Relaxed structures from a DFT study of interstitial H in amorphous InGaZnO4

They can include metastable forms and reference structures, such as a clean host or a free molecule. Learned potentials proposed many of the starting structures, and made any amorphous part.

A periodic cell (Ga24HIn24O96Zn24, charge +1), relaxed in HSE06:
169
Lattice="12.8387 0 0 0 12.8387 0 0 0 12.8387" pbc="T T T"
O 9.464 2.942 0.002
O 2.436 6.121 0.099
O 12.62 9.372 0.166
In 12.67 12.659 0.189
O 6.689 3.851 0.372
Zn 3.064 10.631 0.445
In 6.567 12.281 0.354
O 9.806 6.642 0.49
O 7.06 10.043 0.516
Zn 11.38 2.852 0.629
O 9.909 9.761 0.597
In 0.79 7.657 0.706
In 8.46 8.278 0.667
In 1.614 2.433 0.811
Ga 5.22 2.855 0.798
Zn 9.415 11.622 0.907
O 2.715 8.6 0.963
O 5.475 1.081 1.068
O 4.969 6.348 1.055
O 1.519 11.702 1.28
O 4.775 11.271 1.361
Zn 8.354 3.662 1.512
O 12.621 1.596 1.59
Ga 3.427 5.321 1.579
O 11.235 11.968 1.595
Zn 11.614 10.035 1.737
Zn 10.836 6.038 2.033
O 7.967 12.347 1.96
O 1.886 4.102 2.065
O 10.517 4.078 2.097
Zn 4.265 0.09 2.229
O 4.568 3.864 2.275
O 12.718 6.697 2.332
O 2.642 1.278 2.368
In 6.097 9.935 2.395
O 7.605 8.309 2.604
Zn 6.067 6.72 2.703
Ga 3.062 8.182 2.791
O 7.585 2.414 2.877
O 7.528 5.226 2.87
Ga 1.755 12.499 2.915
Zn 11.742 0.455 3.012
O 2.853 6.364 3.064
Ga 8.324 0.797 3.21
O 4.822 8.495 3.211
In 3.054 2.936 3.542
O 1.648 9.06 3.517
O 10.15 1.424 3.637
In 0.764 5.205 3.603
O 10.007 6.74 3.645
Zn 9.327 8.516 3.62
O 11.251 9.336 3.554
Ga 10.62 3.242 3.72
In 6.207 3.75 3.76
O 3.27 11.886 3.829
Zn 12.789 8.112 3.851
O 0.402 12.71 4.075
Ga 8.705 5.654 4.227
O 12.291 3.667 4.366
O 5.388 5.771 4.39
O 6.103 10.689 4.363
O 4.747 2.321 4.471
O 9.326 4.005 4.82
O 2.327 4.393 4.789
O 8.241 12.657 4.768
Zn 2.168 10.309 4.862
Ga 3.595 5.748 4.981
O 0.128 6.633 5.058
Zn 5.021 8.878 5.184
Zn 4.681 12.004 5.198
O 8.916 9.595 5.256
Ga 7.659 11.009 5.299
In 11.075 10.107 5.529
O 3.477 7.486 5.599
Zn 9.792 0.682 5.731
O 11.021 12.113 5.74
O 6.739 3.756 5.848
O 8.169 6.373 5.867
O 0.509 10.306 5.956
O 3.779 10.263 6.061
In 0.185 12.42 6.218
Ga 8.46 3.216 6.292
In 12.398 3.272 6.411
O 5.398 0.423 6.473
In 4.945 2.581 6.496
In 6.126 5.951 6.451
O 10.526 2.433 6.563
O 4.262 4.834 6.634
O 6.217 8.263 6.582
Zn 8.149 8.311 6.567
O 0.513 1.548 6.8
Ga 12.83 6.373 6.821
O 2.334 12.539 6.94
O 8.322 1.42 6.992
O 7.228 11.122 7.095
O 0.801 4.71 7.18
O 11.344 9.019 7.237
Ga 6.963 0.165 7.403
Zn 9.358 5.936 7.449
In 2.969 8.097 7.441
O 11.266 5.735 7.634
Ga 3.222 11.141 7.616
O 3.224 2.511 7.733
O 0.879 7.703 7.745
Ga 1.964 1.236 7.865
O 8.676 4.154 7.903
Ga 0.185 9.743 7.862
In 2.644 4.466 8.103
Zn 6.017 9.725 8.164
O 12.484 11.531 8.239
O 6.031 2.498 8.306
O 8.915 7.673 8.289
O 2.107 9.848 8.359
In 9.867 2.223 8.541
O 6.233 5.969 8.585
O 3.043 6.367 8.733
O 4.546 8.512 8.844
O 4.519 11.174 8.886
H 5.401 2.172 8.954
Zn 10.474 8.82 8.957
O 7.074 0.049 9.229
O 11.816 3.127 9.156
Ga 11.722 4.962 9.262
In 7.016 4.037 9.368
Ga 4.737 6.729 9.362
O 1.319 0.827 9.535
O 10.23 0.457 9.568
Ga 11.361 11.846 9.623
Ga 0.897 7.578 9.678
O 12.573 9.03 9.737
O 0.449 5.803 9.752
O 9.98 10.563 9.869
O 7.114 9.448 9.97
Zn 5.303 12.598 9.976
Zn 3.522 9.798 10.14
O 8.641 2.723 10.177
O 2.277 3.714 10.208
In 8.053 7.466 10.175
In 8.097 11.396 10.191
O 3.985 1.062 10.559
O 10.556 5.281 10.632
In 0.126 2.161 10.663
O 5.345 3.896 10.662
O 7.742 5.451 10.835
Ga 2.418 0.108 10.874
Ga 3.828 2.934 10.908
O 10.037 8.078 10.899
O 2.045 8.22 10.996
O 4.591 6.578 11.155
Zn 0.75 10.013 11.271
O 2.439 11.158 11.295
O 12.129 11.433 11.312
Zn 9.146 4.221 11.433
O 6.116 11.469 11.354
In 9.492 1.297 11.474
In 1.268 5.108 11.551
Ga 6.201 9.526 11.725
Zn 10.883 9.778 11.7
Ga 10.843 6.677 11.802
O 11.508 1.312 11.918
O 4.402 9.273 11.88
O 7.057 7.736 12.049
O 1.422 0.985 12.131
O 8.574 12.41 12.072
In 6.062 5.549 12.188
O 12.598 6.525 12.2
Ga 3.508 7.645 12.236
O 0.239 3.513 12.322
O 3.57 3.083 12.745

A periodic cell (Ga24HIn24O96Zn24, charge +1), relaxed in r2SCAN:
169
Lattice="12.8387 0 0 0 12.8387 0 0 0 12.8387" pbc="T T T"
O 9.499 2.945 0.041
O 2.425 6.121 0.167
O 12.618 9.366 0.161
In 12.665 12.66 0.172
In 6.574 12.267 0.348
O 6.702 3.822 0.404
Zn 3.077 10.617 0.444
O 9.802 6.582 0.502
O 7.077 10.044 0.484
Zn 11.416 2.875 0.64
In 8.47 8.243 0.614
O 9.921 9.741 0.601
In 0.778 7.647 0.729
In 1.641 2.427 0.811
Ga 5.24 2.825 0.849
Zn 9.41 11.592 0.921
O 2.721 8.6 0.994
O 5.463 1.042 1.08
O 4.982 6.247 1.135
O 1.498 11.648 1.282
O 4.762 11.235 1.386
Zn 8.386 3.682 1.533
O 12.627 1.589 1.589
Ga 3.43 5.259 1.621
O 11.228 11.967 1.592
Zn 11.632 10.035 1.728
O 7.967 12.297 1.988
O 1.909 4.066 2.119
O 10.554 4.069 2.131
Zn 10.836 6.028 2.063
Zn 4.253 0.043 2.224
O 2.645 1.218 2.343
O 4.582 3.728 2.408
O 12.719 6.673 2.361
In 6.135 9.886 2.376
O 7.635 8.24 2.568
Zn 6.106 6.691 2.731
O 7.565 2.37 2.832
Ga 3.1 8.145 2.804
O 7.588 5.198 2.855
Ga 1.714 12.468 2.901
Zn 11.709 0.465 3.002
O 2.876 6.322 3.131
Ga 8.312 0.769 3.223
O 4.858 8.429 3.22
O 11.278 9.321 3.524
In 2.998 2.841 3.617
In 0.776 5.189 3.647
Zn 9.343 8.498 3.581
O 1.693 9.001 3.575
O 10.131 1.422 3.659
O 10.042 6.728 3.704
Ga 10.639 3.24 3.761
In 6.258 3.716 3.761
Zn 12.795 8.104 3.844
O 3.191 11.881 3.928
O 0.377 12.757 4.065
Ga 8.699 5.663 4.262
O 6.186 10.532 4.334
O 12.316 3.647 4.419
O 5.447 5.662 4.387
O 4.477 1.949 4.685
O 8.187 12.668 4.808
O 9.342 4.015 4.854
O 2.346 4.352 4.862
Zn 2.185 10.314 4.867
Ga 3.648 5.661 4.961
O 0.197 6.659 5.077
Zn 5.105 9.043 5.18
O 8.969 9.57 5.229
Zn 4.14 0.036 5.287
Ga 7.671 10.965 5.266
In 11.099 10.073 5.522
Zn 9.786 0.665 5.742
O 11 12.094 5.688
O 6.747 3.501 5.764
O 3.862 7.291 5.782
O 8.089 6.372 5.885
O 0.524 10.339 5.964
O 3.63 9.971 6.185
In 0.152 12.437 6.191
Ga 8.471 3.171 6.299
In 12.407 3.278 6.493
In 5.98 6.225 6.49
O 10.543 2.399 6.573
Zn 8.229 8.34 6.584
O 6.296 8.403 6.634
O 5.375 0.445 6.687
In 5.022 2.607 6.666
O 4.375 4.751 6.717
O 0.562 1.531 6.798
Ga 0.016 6.395 6.837
O 2.514 12.589 6.806
O 8.358 1.376 7.037
O 7.329 11.076 7.099
O 0.835 4.737 7.201
Ga 7.032 0.065 7.334
O 11.377 9 7.25
Zn 9.354 5.918 7.417
In 3.007 8.184 7.406
O 11.277 5.726 7.612
Ga 3.264 11.135 7.6
O 0.932 7.745 7.725
O 3.231 2.52 7.806
Ga 2.015 1.211 7.86
O 8.681 4.152 7.892
Ga 0.202 9.772 7.885
In 2.674 4.483 8.142
Zn 6.043 9.741 8.194
O 12.47 11.565 8.222
O 8.969 7.657 8.279
O 6.105 2.548 8.487
O 2.088 9.948 8.452
In 9.865 2.216 8.566
O 6.269 6.121 8.662
O 3.03 6.407 8.763
H 6.523 1.753 8.873
O 4.539 8.556 8.898
O 4.561 11.195 8.873
Zn 10.509 8.786 8.981
O 11.865 3.12 9.105
O 7.075 0.116 9.196
Ga 11.736 4.964 9.253
In 7.021 4.138 9.401
Ga 4.706 6.781 9.436
O 1.366 0.76 9.516
O 10.159 0.407 9.575
Ga 11.357 11.846 9.627
Ga 0.948 7.576 9.658
O 12.574 9.008 9.739
O 0.463 5.808 9.752
O 9.996 10.537 9.873
Zn 5.299 12.658 9.939
O 7.13 9.473 9.957
In 8.005 7.456 10.129
Zn 3.527 9.851 10.148
O 8.649 2.732 10.209
In 8.122 11.44 10.175
O 2.26 3.675 10.252
In 0.211 2.187 10.642
O 10.567 5.253 10.623
O 4.016 1.066 10.656
O 5.315 4.033 10.697
Ga 2.455 0.094 10.895
Ga 3.88 2.944 10.914
O 7.777 5.456 10.896
O 10.008 8.061 10.924
O 2.015 8.219 11.045
O 4.551 6.604 11.223
Zn 0.753 9.997 11.277
O 2.443 11.149 11.327
O 12.136 11.419 11.306
O 6.117 11.494 11.317
In 9.514 1.301 11.505
Zn 9.164 4.217 11.475
In 1.28 5.123 11.576
Ga 6.196 9.543 11.7
Zn 10.878 9.765 11.697
Ga 10.833 6.652 11.802
O 11.548 1.325 11.867
O 4.39 9.309 11.902
O 7.011 7.734 12.025
O 1.439 0.983 12.13
O 8.584 12.404 12.093
In 6.046 5.537 12.224
O 12.582 6.5 12.227
Ga 3.472 7.679 12.261
O 0.248 3.518 12.352
O 3.603 3.135 12.783

A periodic cell (Ga24HIn24O96Zn24, charge +1), relaxed in HSE06:
169
Lattice="12.8387 0 0 0 12.8387 0 0 0 12.8387" pbc="T T T"
O 9.505 2.959 0.011
O 2.435 6.113 0.144
O 12.624 9.35 0.171
In 12.668 12.661 0.178
O 6.698 3.823 0.415
In 6.574 12.264 0.359
O 9.826 6.625 0.505
O 7.066 10.055 0.502
Zn 3.066 10.614 0.453
Zn 11.414 2.87 0.635
In 8.478 8.261 0.63
O 9.913 9.76 0.599
In 0.781 7.633 0.726
In 1.644 2.424 0.806
Ga 5.247 2.814 0.856
Zn 9.417 11.618 0.904
O 2.716 8.58 0.987
O 5.469 1.034 1.083
O 4.992 6.215 1.126
O 1.489 11.66 1.292
O 4.756 11.23 1.395
Zn 8.39 3.663 1.52
O 12.635 1.595 1.583
Ga 3.432 5.256 1.611
O 11.236 11.971 1.586
Zn 11.624 10.037 1.73
O 7.98 12.331 1.968
O 1.922 4.063 2.105
O 10.537 4.063 2.134
Zn 10.826 6.025 2.071
Zn 4.246 0.041 2.224
O 2.639 1.223 2.341
O 4.596 3.713 2.42
O 12.73 6.661 2.356
In 6.122 9.877 2.375
O 7.64 8.247 2.562
Zn 6.104 6.688 2.726
O 7.567 2.374 2.836
Ga 3.099 8.133 2.797
O 7.593 5.208 2.871
Ga 1.705 12.484 2.907
Zn 11.712 0.476 2.992
O 2.887 6.313 3.118
Ga 8.313 0.775 3.224
O 4.852 8.428 3.211
O 11.285 9.318 3.541
In 3.004 2.847 3.604
In 0.782 5.185 3.638
Zn 9.338 8.494 3.604
O 1.701 8.982 3.579
O 10.132 1.428 3.662
In 6.277 3.74 3.747
O 10.033 6.723 3.712
Ga 10.626 3.246 3.767
Zn 12.802 8.088 3.849
O 3.169 11.886 3.933
O 0.369 12.766 4.071
Ga 8.699 5.659 4.28
O 6.209 10.511 4.322
O 12.309 3.653 4.404
O 5.448 5.664 4.393
O 4.407 1.93 4.716
O 2.34 4.354 4.834
O 8.197 12.662 4.796
O 9.33 4.006 4.867
Zn 2.18 10.311 4.863
Ga 3.651 5.649 4.964
O 0.188 6.632 5.077
Zn 5.105 9.048 5.18
O 8.972 9.572 5.244
Zn 4.094 0.048 5.322
Ga 7.674 10.969 5.268
In 11.097 10.081 5.522
Zn 9.795 0.67 5.734
O 6.726 3.467 5.737
O 11.001 12.088 5.714
O 3.858 7.277 5.786
O 8.078 6.367 5.895
O 0.521 10.354 5.967
O 3.622 9.959 6.189
In 0.145 12.435 6.194
Ga 8.438 3.169 6.304
In 12.433 3.252 6.455
In 5.96 6.231 6.484
O 10.573 2.4 6.582
Zn 8.216 8.334 6.592
O 6.288 8.398 6.636
O 5.385 0.458 6.69
In 5.006 2.604 6.659
O 4.358 4.74 6.694
O 0.575 1.516 6.794
Ga 0.018 6.375 6.837
O 2.522 12.579 6.838
O 8.373 1.378 7.029
O 7.323 11.088 7.091
O 0.821 4.71 7.209
O 11.378 9.027 7.249
Ga 7.035 0.075 7.337
Zn 9.351 5.921 7.433
In 3.005 8.169 7.403
O 11.279 5.752 7.635
Ga 3.258 11.111 7.608
O 0.936 7.728 7.714
O 3.223 2.522 7.809
Ga 2.016 1.209 7.872
O 8.671 4.15 7.882
Ga 0.2 9.782 7.884
In 2.67 4.478 8.136
Zn 6.036 9.735 8.204
O 12.478 11.571 8.234
O 8.956 7.662 8.3
O 2.082 9.926 8.445
O 6.122 2.565 8.459
In 9.881 2.229 8.553
O 6.23 6.079 8.627
O 3.036 6.392 8.746
H 6.506 1.769 8.865
O 4.529 8.541 8.889
O 4.551 11.181 8.879
Zn 10.505 8.809 8.973
O 11.856 3.13 9.148
O 7.072 0.11 9.198
Ga 11.744 4.97 9.258
In 7.016 4.146 9.391
Ga 4.704 6.771 9.425
O 1.362 0.785 9.53
O 10.203 0.446 9.576
Ga 0.949 7.58 9.643
Ga 11.354 11.853 9.629
O 12.582 9.01 9.729
O 0.467 5.815 9.758
O 9.978 10.564 9.868
Zn 5.295 12.643 9.945
O 7.131 9.479 9.971
O 8.664 2.74 10.187
In 8.041 7.483 10.167
Zn 3.52 9.835 10.152
In 8.106 11.444 10.189
O 2.298 3.705 10.252
O 10.572 5.285 10.621
O 4.007 1.061 10.652
In 0.181 2.17 10.656
O 5.342 4.004 10.714
Ga 2.446 0.099 10.901
Ga 3.887 2.94 10.92
O 7.762 5.475 10.878
O 10.032 8.077 10.925
O 2.028 8.215 11.022
O 4.578 6.61 11.214
Zn 0.747 9.995 11.275
O 2.438 11.154 11.329
O 12.129 11.419 11.311
O 6.127 11.496 11.334
Zn 9.17 4.229 11.437
In 9.517 1.316 11.486
In 1.286 5.116 11.564
Ga 6.198 9.544 11.714
Zn 10.878 9.779 11.701
Ga 10.852 6.669 11.807
O 11.54 1.317 11.888
O 4.395 9.298 11.9
O 7.043 7.755 12.038
O 1.43 0.98 12.136
O 8.583 12.43 12.076
In 6.041 5.514 12.212
O 12.598 6.492 12.228
Ga 3.47 7.671 12.241
O 0.267 3.511 12.336
O 3.613 3.115 12.789

A periodic cell (Ga24HIn24O96Zn24, charge +1), relaxed in r2SCAN:
169
Lattice="12.8387 0 0 0 12.8387 0 0 0 12.8387" pbc="T T T"
O 9.484 2.933 0.019
O 2.412 6.115 0.161
O 12.61 9.368 0.158
In 12.664 12.655 0.17
O 6.692 3.829 0.395
Zn 3.077 10.608 0.448
In 6.572 12.256 0.354
O 9.787 6.575 0.497
O 7.074 10.019 0.502
Zn 11.396 2.862 0.625
In 8.462 8.237 0.636
O 9.918 9.733 0.602
In 0.773 7.652 0.727
In 1.618 2.427 0.806
Ga 5.239 2.823 0.844
Zn 9.411 11.588 0.92
O 2.714 8.595 0.992
O 5.449 1.04 1.057
O 4.969 6.256 1.115
O 1.493 11.641 1.278
O 4.76 11.235 1.395
Zn 8.395 3.692 1.51
O 12.615 1.588 1.584
Ga 3.424 5.26 1.611
O 11.227 11.965 1.592
Zn 11.625 10.032 1.732
O 7.961 12.294 1.983
O 1.899 4.071 2.106
O 10.541 4.077 2.11
Zn 10.83 6.038 2.058
Zn 4.245 0.05 2.219
O 2.631 1.213 2.325
O 4.577 3.733 2.4
O 12.711 6.684 2.359
In 6.141 9.907 2.401
O 7.628 8.251 2.592
Zn 6.091 6.716 2.719
O 7.56 2.378 2.796
O 7.592 5.225 2.827
Ga 3.094 8.154 2.803
Ga 1.708 12.463 2.898
Zn 11.703 0.465 3.003
O 2.874 6.326 3.123
Ga 8.311 0.78 3.204
O 4.851 8.444 3.222
O 11.266 9.337 3.537
O 10.126 1.434 3.637
In 2.981 2.841 3.595
In 0.769 5.197 3.639
Zn 9.329 8.527 3.611
O 1.684 9.001 3.576
Ga 10.632 3.248 3.742
In 6.275 3.748 3.72
O 10.037 6.753 3.695
Zn 12.78 8.114 3.848
O 3.181 11.872 3.925
O 0.374 12.763 4.063
Ga 8.694 5.684 4.246
O 12.306 3.656 4.403
O 5.446 5.677 4.371
O 6.171 10.564 4.357
O 4.444 1.908 4.642
O 9.333 4.031 4.829
O 2.34 4.353 4.844
O 8.194 12.688 4.786
Ga 3.642 5.671 4.945
Zn 2.176 10.315 4.869
O 0.19 6.663 5.072
Zn 5.1 9.063 5.185
Zn 4.149 0.002 5.289
O 8.945 9.614 5.254
Ga 7.636 11.024 5.321
In 11.083 10.095 5.533
Zn 9.764 0.661 5.741
O 6.744 3.487 5.719
O 11.005 12.116 5.698
O 3.863 7.303 5.771
O 8.079 6.388 5.87
O 0.516 10.342 5.962
O 3.623 9.986 6.192
In 0.16 12.445 6.193
Ga 8.468 3.169 6.269
O 10.531 2.411 6.548
In 12.397 3.284 6.477
In 5.968 6.246 6.476
In 4.976 2.639 6.569
O 6.292 8.424 6.639
Zn 8.223 8.355 6.586
O 5.342 0.469 6.7
O 4.346 4.765 6.674
O 0.569 1.549 6.789
Ga 0.005 6.401 6.831
O 2.497 12.59 6.815
O 8.353 1.389 7.043
O 7.283 11.155 7.141
O 0.826 4.741 7.192
O 11.371 8.999 7.247
Zn 9.338 5.921 7.403
In 3.007 8.193 7.4
Ga 6.974 0.172 7.464
O 11.263 5.725 7.6
Ga 3.256 11.144 7.614
O 0.929 7.747 7.715
O 3.249 2.527 7.83
Ga 2.018 1.225 7.858
O 8.654 4.153 7.862
Ga 0.2 9.771 7.878
In 2.664 4.491 8.131
Zn 6.041 9.773 8.195
O 12.476 11.563 8.218
O 8.963 7.656 8.275
O 6.103 2.515 8.366
In 9.859 2.204 8.543
O 2.084 9.944 8.457
O 6.251 6.094 8.637
O 3.026 6.413 8.748
O 4.542 8.558 8.896
O 4.549 11.205 8.892
H 5.478 2.181 9.021
Zn 10.514 8.775 8.981
O 11.855 3.121 9.092
Ga 11.725 4.965 9.241
O 7.104 0.083 9.297
In 7.031 4.09 9.364
Ga 4.707 6.78 9.42
O 1.359 0.766 9.509
O 10.19 0.415 9.566
Ga 0.951 7.578 9.648
Ga 11.369 11.843 9.626
O 0.447 5.815 9.745
O 12.574 9.005 9.735
O 10.016 10.527 9.881
O 7.123 9.445 9.971
Zn 5.323 12.631 9.993
In 8.008 7.44 10.129
O 8.661 2.738 10.187
Zn 3.534 9.843 10.155
In 8.13 11.385 10.189
O 2.237 3.687 10.251
O 4.012 1.08 10.617
In 0.184 2.176 10.634
O 10.56 5.256 10.614
O 5.323 3.946 10.652
Ga 2.452 0.093 10.88
Ga 3.83 2.955 10.939
O 7.76 5.433 10.862
O 10.004 8.056 10.919
O 2.012 8.207 11.046
O 4.532 6.555 11.203
Zn 0.76 9.994 11.272
O 2.455 11.149 11.328
O 12.152 11.419 11.302
O 6.093 11.45 11.354
In 9.496 1.285 11.479
Zn 9.161 4.212 11.456
In 1.249 5.127 11.574
Ga 6.191 9.513 11.72
Zn 10.885 9.756 11.701
Ga 10.822 6.65 11.801
O 11.533 1.315 11.87
O 4.386 9.272 11.904
O 7.011 7.704 12.036
O 1.439 0.985 12.119
O 8.583 12.385 12.092
In 6.049 5.531 12.204
O 12.567 6.497 12.238
O 0.228 3.512 12.341
Ga 3.473 7.65 12.261
O 3.59 3.147 12.794

A periodic cell (Ga24HIn24O96Zn24, charge +1), relaxed in HSE06:
169
Lattice="12.8387 0 0 0 12.8387 0 0 0 12.8387" pbc="T T T"
O 2.423 6.109 0.138
O 12.617 9.352 0.167
In 12.667 12.656 0.174
O 6.688 3.828 0.405
In 6.571 12.255 0.366
O 9.812 6.617 0.501
O 7.064 10.031 0.516
Zn 3.066 10.609 0.455
Zn 11.397 2.86 0.621
In 8.471 8.255 0.646
O 9.91 9.752 0.599
In 0.776 7.638 0.724
In 1.622 2.425 0.801
Ga 5.245 2.813 0.854
Zn 9.417 11.613 0.903
O 2.708 8.577 0.983
O 5.455 1.032 1.067
O 4.981 6.222 1.107
O 1.484 11.656 1.288
O 4.755 11.23 1.401
Zn 8.395 3.671 1.501
O 12.624 1.593 1.577
Ga 3.426 5.257 1.6
O 11.234 11.969 1.584
Zn 11.617 10.036 1.733
O 7.974 12.328 1.963
O 1.91 4.068 2.093
O 10.529 4.069 2.116
Zn 10.821 6.034 2.067
Zn 4.239 0.045 2.225
O 2.626 1.222 2.326
O 4.591 3.719 2.413
O 12.722 6.671 2.354
In 6.127 9.891 2.395
O 7.634 8.254 2.58
Zn 6.091 6.707 2.713
O 7.561 2.382 2.806
O 7.597 5.229 2.847
Ga 3.093 8.141 2.793
Ga 1.699 12.482 2.903
Zn 11.705 0.475 2.991
O 2.884 6.318 3.109
Ga 8.311 0.785 3.208
O 4.846 8.439 3.211
O 10.127 1.438 3.643
In 2.987 2.85 3.582
In 0.772 5.192 3.63
Zn 9.324 8.518 3.626
O 1.694 8.983 3.579
O 11.273 9.331 3.55
Ga 10.619 3.252 3.75
In 6.289 3.766 3.714
O 10.028 6.744 3.705
Zn 12.789 8.097 3.852
O 3.161 11.882 3.929
O 0.365 12.77 4.068
Ga 8.694 5.678 4.266
O 6.194 10.536 4.339
O 12.3 3.661 4.392
O 5.446 5.678 4.377
O 4.379 1.901 4.677
O 9.323 4.02 4.845
O 2.334 4.358 4.817
O 8.202 12.679 4.777
Ga 3.642 5.663 4.943
Zn 2.172 10.312 4.863
O 0.179 6.636 5.072
Zn 5.098 9.063 5.183
Zn 4.097 0.023 5.326
O 8.95 9.609 5.264
Ga 7.64 11.018 5.312
In 11.08 10.1 5.531
Zn 9.772 0.665 5.735
O 6.726 3.46 5.7
O 11.003 12.106 5.721
O 3.855 7.293 5.773
O 8.07 6.38 5.882
O 0.514 10.357 5.964
O 3.615 9.974 6.193
In 0.15 12.442 6.194
Ga 8.44 3.168 6.277
In 12.42 3.258 6.444
In 5.95 6.247 6.471
O 10.556 2.411 6.562
In 4.965 2.638 6.572
Zn 8.21 8.347 6.593
O 6.282 8.413 6.638
O 5.354 0.484 6.701
O 4.331 4.756 6.654
O 0.576 1.531 6.787
Ga 0.008 6.379 6.832
O 2.504 12.582 6.843
O 8.363 1.391 7.036
O 7.275 11.154 7.121
O 0.812 4.713 7.2
O 11.372 9.026 7.245
Ga 6.981 0.166 7.449
Zn 9.336 5.924 7.421
In 3.004 8.177 7.397
O 11.266 5.748 7.623
Ga 3.248 11.12 7.619
O 0.931 7.731 7.705
O 3.235 2.53 7.824
Ga 2.015 1.222 7.868
O 8.645 4.152 7.858
Ga 0.196 9.781 7.877
In 2.661 4.486 8.125
Zn 6.033 9.766 8.2
O 12.482 11.569 8.23
O 8.95 7.66 8.297
O 6.095 2.548 8.362
O 2.078 9.922 8.447
In 9.871 2.216 8.535
O 6.216 6.058 8.605
O 3.032 6.399 8.732
O 4.532 8.545 8.884
O 4.537 11.191 8.895
H 5.499 2.187 9.022
Zn 10.508 8.799 8.973
O 11.848 3.129 9.133
Ga 11.734 4.969 9.247
O 7.1 0.065 9.281
In 7.027 4.105 9.358
Ga 4.705 6.772 9.408
O 1.357 0.791 9.523
O 10.23 0.451 9.569
Ga 0.949 7.582 9.634
Ga 11.364 11.849 9.628
O 12.58 9.008 9.726
O 0.452 5.822 9.751
O 9.997 10.553 9.877
O 7.123 9.454 9.985
Zn 5.32 12.618 9.991
O 8.671 2.744 10.169
In 8.041 7.469 10.167
Zn 3.525 9.829 10.156
In 8.114 11.392 10.207
O 2.278 3.718 10.252
O 4.008 1.078 10.616
In 0.158 2.161 10.648
O 10.567 5.283 10.616
O 5.349 3.93 10.677
O 7.748 5.456 10.848
Ga 2.447 0.102 10.887
Ga 3.843 2.955 10.946
O 10.027 8.07 10.921
O 2.024 8.208 11.02
O 4.562 6.571 11.195
Zn 0.754 9.993 11.269
O 2.448 11.157 11.327
O 12.143 11.419 11.307
Zn 9.166 4.224 11.423
O 6.105 11.458 11.368
In 9.5 1.301 11.465
In 1.258 5.12 11.562
Ga 6.192 9.517 11.732
Zn 10.886 9.77 11.704
Ga 10.842 6.665 11.806
O 11.526 1.308 11.889
O 4.391 9.267 11.901
O 7.04 7.726 12.048
O 1.432 0.983 12.125
O 8.582 12.413 12.077
In 6.044 5.509 12.193
O 12.584 6.491 12.235
Ga 3.468 7.647 12.238
O 0.248 3.506 12.326
O 9.492 2.948 12.833
O 3.602 3.128 12.8
